Relaxed structures from a DFT study of C at the coincidence interface of Ir(111) with two sheets of graphene

They can include metastable forms and reference structures, such as a clean host or a free molecule. Learned potentials proposed many of the starting structures, and made any amorphous part.

A slab (C64Ir78), relaxed in r2SCAN+rVV10 with the first 45 atoms held:
142
Lattice="9.4881 2.3477 0 -6.7772 7.0431 0 0 0 30.78" pbc="T T F"
C 3.389 1.554 9.831
C 5.76 2.142 9.831
C 3.05 2.923 9.815
C 1.695 3.314 9.831
C 5.421 3.511 9.815
C 4.066 3.901 9.806
C 6.437 4.489 9.831
C 1.356 4.683 9.834
C 3.727 5.27 9.815
C 2.372 5.661 9.831
C 6.098 5.858 9.834
C 4.743 6.248 9.831
C -2.033 8.207 9.834
C 1.017 0.967 9.86
C 0.678 2.336 9.852
C -0.678 2.728 9.856
C 8.132 2.728 9.86
C -1.017 4.097 9.853
C 7.792 4.097 9.852
C -2.373 4.488 9.854
C 0 5.075 9.854
C -2.712 5.858 9.853
C -4.067 6.249 9.856
C -0.339 6.445 9.853
C -1.695 6.837 9.854
C 2.033 7.031 9.852
C 0.677 7.423 9.856
C -4.405 7.619 9.852
C 4.404 7.618 9.852
C 3.049 8.009 9.86
C 0.338 8.793 9.852
C 2.71 9.379 9.871
Ir -1.356 2.334 13.305
Ir 1.353 2.339 13.306
Ir 4.063 2.337 13.309
Ir 6.775 2.333 13.306
Ir -2.71 4.682 13.305
Ir 0 4.686 13.305
Ir 2.712 4.686 13.309
Ir 5.422 4.681 13.309
Ir -4.069 7.033 13.305
Ir -1.358 7.031 13.305
Ir 1.357 7.033 13.305
Ir 4.069 7.032 13.306
Ir 2.71 9.379 13.304
C -0.357 1.351 6.482
C 2.015 1.938 6.478
C 0.659 2.329 6.481
C 4.387 2.525 6.474
C 3.031 2.916 6.474
C -2.052 3.112 6.479
C 6.759 3.112 6.478
C 5.403 3.503 6.474
C 0.321 3.699 6.48
C -1.035 4.09 6.481
C 7.775 4.09 6.48
C 2.692 4.286 6.474
C 1.337 4.677 6.478
C -3.746 4.873 6.479
C 5.064 4.873 6.474
C 3.709 5.264 6.475
C -1.374 5.46 6.481
C -2.729 5.851 6.481
C 6.081 5.851 6.478
C 0.998 6.047 6.48
C -0.357 6.438 6.481
C -5.44 6.633 6.482
C 3.37 6.633 6.478
C 2.015 7.025 6.481
C -3.068 7.22 6.479
C -4.424 7.611 6.48
C 4.387 7.612 6.481
C -0.696 7.807 6.479
C -2.052 8.199 6.478
C 1.676 8.394 6.482
C 0.32 8.785 6.48
C 2.693 9.372 6.483
Ir 0 1.554 15.477
Ir 2.71 1.554 15.477
Ir 5.422 1.554 15.476
Ir -1.355 3.902 15.475
Ir 1.355 3.902 15.476
Ir 4.066 3.902 15.478
Ir 6.778 3.902 15.477
Ir -2.711 6.25 15.475
Ir -5.422 6.25 15.477
Ir 0 6.251 15.475
Ir 2.711 6.251 15.477
Ir 5.422 6.25 15.476
Ir 1.356 8.598 15.477
Ir 1.355 0.773 17.678
Ir -2.711 3.121 17.677
Ir -0.001 3.121 17.678
Ir 2.71 3.121 17.678
Ir 5.422 3.121 17.678
Ir 8.132 3.121 17.678
Ir -4.067 5.469 17.678
Ir -1.356 5.469 17.677
Ir 1.355 5.469 17.677
Ir 4.066 5.469 17.678
Ir -2.711 7.816 17.677
Ir 0 7.816 17.678
Ir 2.711 7.816 17.678
Ir -1.354 2.336 19.904
Ir 1.357 2.337 19.904
Ir 4.067 2.336 19.904
Ir 6.779 2.336 19.904
Ir -2.71 4.684 19.903
Ir 0.001 4.684 19.903
Ir 2.712 4.684 19.904
Ir 5.423 4.684 19.904
Ir -4.065 7.032 19.904
Ir -1.354 7.032 19.903
Ir 1.357 7.032 19.904
Ir 4.068 7.032 19.904
Ir 2.712 9.38 19.904
Ir 0.001 1.555 22.107
Ir 2.712 1.555 22.107
Ir 5.423 1.555 22.107
Ir -1.355 3.903 22.107
Ir 1.356 3.903 22.107
Ir 4.067 3.903 22.107
Ir 6.778 3.903 22.107
Ir -5.421 6.25 22.107
Ir -2.71 6.25 22.107
Ir 0.001 6.25 22.107
Ir 2.712 6.25 22.107
Ir 5.423 6.251 22.107
Ir 1.356 8.598 22.107
Ir 1.357 0.774 24.275
Ir -2.709 3.121 24.275
Ir 0.002 3.122 24.275
Ir 2.712 3.122 24.275
Ir 5.423 3.122 24.275
Ir 8.134 3.122 24.275
Ir -4.065 5.469 24.275
Ir -1.354 5.469 24.275
Ir 1.357 5.469 24.275
Ir 4.068 5.469 24.275
Ir -2.709 7.817 24.275
Ir 0.002 7.817 24.275
Ir 2.713 7.817 24.275

A slab (C65Ir77), relaxed in r2SCAN+rVV10 with the first 45 atoms held:
142
Lattice="9.4881 2.3477 0 -6.7772 7.0431 0 0 0 30.78" pbc="T T F"
C 3.389 1.554 9.831
C 5.76 2.142 9.831
C 3.05 2.923 9.815
C 1.695 3.314 9.831
C 5.421 3.511 9.815
C 4.066 3.901 9.806
C 6.437 4.489 9.831
C 1.356 4.683 9.834
C 3.727 5.27 9.815
C 2.372 5.661 9.831
C 6.098 5.858 9.834
C 4.743 6.248 9.831
C -2.033 8.207 9.834
C 1.017 0.967 9.86
C 0.678 2.336 9.852
C -0.678 2.728 9.856
C 8.132 2.728 9.86
C -1.017 4.097 9.853
C 7.792 4.097 9.852
C -2.373 4.488 9.854
C 0 5.075 9.854
C -2.712 5.858 9.853
C -4.067 6.249 9.856
C -0.339 6.445 9.853
C -1.695 6.837 9.854
C 2.033 7.031 9.852
C 0.677 7.423 9.856
C -4.405 7.619 9.852
C 4.404 7.618 9.852
C 3.049 8.009 9.86
C 0.338 8.793 9.852
C 2.71 9.379 9.871
Ir -1.356 2.334 13.305
Ir 1.353 2.339 13.306
Ir 4.063 2.337 13.309
Ir 6.775 2.333 13.306
Ir -2.71 4.682 13.305
Ir 0 4.686 13.305
Ir 2.712 4.686 13.309
Ir 5.422 4.681 13.309
Ir -4.069 7.033 13.305
Ir -1.358 7.031 13.305
Ir 1.357 7.033 13.305
Ir 4.069 7.032 13.306
Ir 2.71 9.379 13.304
C -0.316 1.345 6.487
C -1.671 1.737 6.486
C 2.056 1.932 6.483
C 0.701 2.324 6.486
C 4.428 2.519 6.48
C 3.073 2.91 6.48
C -2.01 3.106 6.485
C 6.8 3.106 6.484
C -3.366 3.497 6.483
C 5.445 3.497 6.48
C 0.362 3.693 6.485
C -0.994 4.084 6.486
C 2.734 4.28 6.48
C 1.379 4.671 6.483
C -3.704 4.867 6.485
C 5.106 4.867 6.48
C -5.06 5.258 6.485
C 3.751 5.258 6.48
C -1.332 5.454 6.486
C -2.688 5.845 6.486
C 1.04 6.041 6.485
C -0.316 6.432 6.486
C -5.399 6.628 6.487
C 3.412 6.628 6.483
C -6.754 7.019 6.488
C 2.056 7.019 6.485
C -3.027 7.215 6.485
C -4.382 7.606 6.485
C -0.655 7.802 6.485
C -2.01 8.193 6.483
C 1.717 8.389 6.487
C 0.362 8.78 6.486
Ir -0.001 1.553 15.474
Ir 2.71 1.552 15.473
Ir 5.422 1.554 15.473
Ir -1.356 3.899 15.476
Ir 1.356 3.901 15.47
Ir 4.067 3.904 15.479
Ir 6.778 3.903 15.479
Ir -5.419 6.248 15.484
Ir -2.71 6.246 15.474
Ir 0.003 6.249 15.475
Ir 5.422 6.25 15.482
Ir 2.714 6.254 15.482
Ir 1.358 8.6 15.474
Ir 1.357 0.774 17.673
Ir -2.71 3.12 17.678
Ir 0.005 3.12 17.68
Ir 2.71 3.118 17.672
Ir 5.42 3.116 17.674
Ir 8.133 3.12 17.677
Ir -4.059 5.467 17.688
Ir -1.352 5.468 17.673
Ir 1.356 5.466 17.671
Ir 4.057 5.463 17.686
Ir -2.712 7.816 17.674
Ir 0 7.814 17.674
Ir 2.712 7.826 17.686
Ir -1.353 2.339 19.911
Ir 1.347 2.341 19.897
Ir 4.071 2.341 19.901
Ir 6.783 2.339 19.899
Ir -2.707 4.684 19.899
Ir -0.001 4.682 19.904
Ir 2.712 4.684 19.898
Ir 5.431 4.689 19.903
Ir -4.067 7.031 19.905
Ir -1.352 7.03 19.897
Ir 1.356 7.028 19.903
Ir 4.068 7.027 19.911
Ir 2.71 9.379 19.899
Ir 0.011 1.588 22.14
Ir 2.685 1.568 22.082
Ir 5.407 1.555 22.105
Ir -1.325 3.896 22.148
Ir 1.333 3.874 22.138
Ir 4.062 3.887 22.103
Ir 6.803 3.915 22.108
Ir -0.005 6.224 22.107
Ir 2.712 6.243 22.087
Ir -5.414 6.263 22.108
Ir -2.722 6.265 22.098
Ir 5.424 6.254 22.086
Ir 1.362 8.591 22.084
Ir -2.739 3.128 24.241
Ir 8.101 3.078 24.239
Ir 1.372 5.499 24.243
Ir 1.27 0.713 24.299
Ir 2.714 3.207 24.299
Ir 5.469 3.163 24.266
Ir -4.043 5.418 24.26
Ir -1.344 5.488 24.25
Ir 4.09 5.475 24.268
Ir -2.639 7.772 24.343
Ir 0.017 7.819 24.278
Ir 2.691 7.791 24.268
C 2.662 1.577 25.299

A slab (C64Ir78), relaxed in r2SCAN+rVV10 with the first 45 atoms held:
142
Lattice="9.4881 2.3477 0 -6.7772 7.0431 0 0 0 30.78" pbc="T T F"
C 3.389 1.554 9.831
C 5.76 2.142 9.831
C 3.05 2.923 9.815
C 1.695 3.314 9.831
C 5.421 3.511 9.815
C 4.066 3.901 9.806
C 6.437 4.489 9.831
C 1.356 4.683 9.834
C 3.727 5.27 9.815
C 2.372 5.661 9.831
C 6.098 5.858 9.834
C 4.743 6.248 9.831
C -2.033 8.207 9.834
C 1.017 0.967 9.86
C 0.678 2.336 9.852
C -0.678 2.728 9.856
C 8.132 2.728 9.86
C -1.017 4.097 9.853
C 7.792 4.097 9.852
C -2.373 4.488 9.854
C 0 5.075 9.854
C -2.712 5.858 9.853
C -4.067 6.249 9.856
C -0.339 6.445 9.853
C -1.695 6.837 9.854
C 2.033 7.031 9.852
C 0.677 7.423 9.856
C -4.405 7.619 9.852
C 4.404 7.618 9.852
C 3.049 8.009 9.86
C 0.338 8.793 9.852
C 2.71 9.379 9.871
Ir -1.356 2.334 13.305
Ir 1.353 2.339 13.306
Ir 4.063 2.337 13.309
Ir 6.775 2.333 13.306
Ir -2.71 4.682 13.305
Ir 0 4.686 13.305
Ir 2.712 4.686 13.309
Ir 5.422 4.681 13.309
Ir -4.069 7.033 13.305
Ir -1.358 7.031 13.305
Ir 1.357 7.033 13.305
Ir 4.069 7.032 13.306
Ir 2.71 9.379 13.304
C -0.283 1.365 6.485
C -1.638 1.756 6.483
C 2.089 1.952 6.481
C 0.734 2.343 6.483
C 4.461 2.539 6.477
C 3.106 2.93 6.477
C -1.977 3.126 6.483
C 6.833 3.126 6.481
C -3.333 3.517 6.481
C 5.478 3.517 6.478
C 0.395 3.713 6.482
C -0.96 4.104 6.484
C 2.767 4.3 6.477
C 1.412 4.691 6.481
C -3.671 4.886 6.482
C 5.139 4.886 6.478
C -5.027 5.278 6.483
C 3.784 5.278 6.478
C -1.299 5.473 6.484
C -2.655 5.864 6.484
C 1.073 6.06 6.482
C -0.283 6.452 6.484
C -5.366 6.647 6.484
C 3.445 6.647 6.481
C -6.721 7.038 6.485
C 2.089 7.038 6.483
C -2.994 7.234 6.482
C -4.349 7.625 6.483
C -0.622 7.821 6.482
C -1.977 8.212 6.481
C 1.75 8.408 6.485
C 0.395 8.799 6.483
Ir 0 1.553 15.477
Ir 2.71 1.554 15.477
Ir 5.422 1.554 15.476
Ir -1.355 3.901 15.476
Ir 1.355 3.902 15.476
Ir 4.066 3.902 15.478
Ir 6.778 3.901 15.477
Ir -5.422 6.25 15.477
Ir -2.711 6.249 15.475
Ir 0 6.25 15.475
Ir 5.422 6.25 15.476
Ir 2.711 6.25 15.477
Ir 1.356 8.597 15.477
Ir 1.355 0.772 17.679
Ir -2.711 3.12 17.678
Ir 0 3.12 17.678
Ir 2.711 3.12 17.678
Ir 5.422 3.12 17.678
Ir 8.133 3.12 17.679
Ir -4.066 5.468 17.678
Ir -1.356 5.468 17.677
Ir 1.355 5.468 17.678
Ir 4.066 5.468 17.678
Ir -2.711 7.815 17.678
Ir 0 7.815 17.678
Ir 2.711 7.815 17.679
Ir -1.354 2.335 19.904
Ir 1.357 2.335 19.904
Ir 4.068 2.335 19.904
Ir 6.779 2.335 19.904
Ir -2.709 4.683 19.904
Ir 0.001 4.683 19.904
Ir 2.712 4.683 19.904
Ir 5.423 4.683 19.904
Ir -4.065 7.03 19.904
Ir -1.354 7.03 19.904
Ir 1.357 7.03 19.904
Ir 4.068 7.03 19.904
Ir 2.712 9.378 19.904
Ir 0.001 1.553 22.108
Ir 2.712 1.553 22.107
Ir 5.423 1.553 22.107
Ir -1.355 3.901 22.107
Ir 1.356 3.901 22.107
Ir 4.067 3.901 22.107
Ir 6.778 3.901 22.107
Ir -5.421 6.248 22.108
Ir -2.71 6.248 22.107
Ir 0.001 6.248 22.107
Ir 2.712 6.248 22.107
Ir 5.423 6.248 22.107
Ir 1.356 8.596 22.108
Ir 1.357 0.772 24.275
Ir -2.709 3.119 24.275
Ir 0.002 3.119 24.275
Ir 2.713 3.119 24.275
Ir 5.424 3.119 24.275
Ir 8.135 3.119 24.275
Ir -4.064 5.467 24.275
Ir -1.354 5.467 24.275
Ir 1.357 5.467 24.275
Ir 4.068 5.467 24.275
Ir -2.709 7.815 24.275
Ir 0.002 7.815 24.275
Ir 2.713 7.815 24.275
